KNaNbCl2Br4 (C2/m)

KNaNbCl2Br4 was derived from K2NbCl2Br4 (C2/m; itself a constructed crystal) by making a 2 + 2 superlattice of K and Na (001) planes (on the ordered crystal's own axes).

Structure relaxed by r2SCAN in the program VASP. Relaxed separately: PBEsol (VASP) and the machine-learned potential SevenNet-0.

Computing times, on virtual CPUs of a shared Intel Xeon server
Method | k-points | One run
r2SCAN (VASP) | 6×6×3 | not given
r2SCAN (GPAW) | 6×6×3 | 36 min on 8 CPUs
PBEsol (VASP) | 6×6×3 | not given
MVS (VASP) | 6×6×3 | not given
SevenNet-0 | n/a | under 1 s on 1 CPU
PBEsol+DMFT (w2dynamics) | 6×6×4 | not given
One run is the wall time to compute the 18-atom cell from scratch, at fixed geometry with those k-points, plus any analysis of its bands, orbitals and charges, which differs between methods. DMFT's k-points and times are for primitive cells, which can have fewer atoms, and one run covers its bands and all the iterations of its loop.

A machine-learned potential finds that this structure, once disturbed, distorts and gains at least 6 meV per atom. The formation energy's elemental references include the Br2 molecule. The density of states is a broadened average over interpolated bands, and can be 20% or more from the value at the Fermi level itself. The k-mesh alone can make changes of about 3% in the density of states, so its trend here is hardly resolved.

data_KNaNbCl2Br4
_symmetry_space_group_name_H-M 'C2/m'
_symmetry_Int_Tables_number 12
_cell_length_a 12.295
_cell_length_b 7.383
_cell_length_c 12.253
_cell_angle_alpha 90
_cell_angle_beta 107.15
_cell_angle_gamma 90
loop_
_atom_site_label
_atom_site_fract_x
_atom_site_fract_y
_atom_site_fract_z
Cl1 0.2121 0 0.4274
Cl2 0.3472 0 0.0971
Na1 0.6193 0 0.3556
K1 0.8758 0 0.1114
Br1 0.0771 0.2516 0.6497
Br2 0.1297 0.2453 0.1631
Nb1 0.2788 0 0.2621

At 0 K, SevenNet-0 finds it unstable, with imaginary vibration in a supercell of 72 atoms (down to 28i cm⁻¹).

Property | r2SCAN | PBEsol | SevenNet-0
Formation energy (eV/atom) | −1.600 | −1.418 | −1.450
Volume per atom (Å³) | 29.52 | 28.35 | 32.46
Density of states within 0.4 eV of E_F (states/eV per atom) | 0.79 | 0.77 | n/a

It has no band gap in r2SCAN, and the states at the Fermi level are mainly Nb d. The hybrid HSE06 in the program VASP has no result, as it failed a test of convergence. Dynamical mean-field theory (PBEsol+DMFT in w2dynamics; U = 3.1 eV and J = 0.48 eV on Nb d; a static U of 3 eV on Br p and 4 eV on Cl p) describes the paramagnet at 600 K. Such results depend on U and J, and some true Mott insulators stay metals. The paramagnet is a bad metal, in which d electrons of Nb scatter too strongly to form quasiparticles, so it has no mass enhancement. It has unscreened d moments of up to 0.9 μB.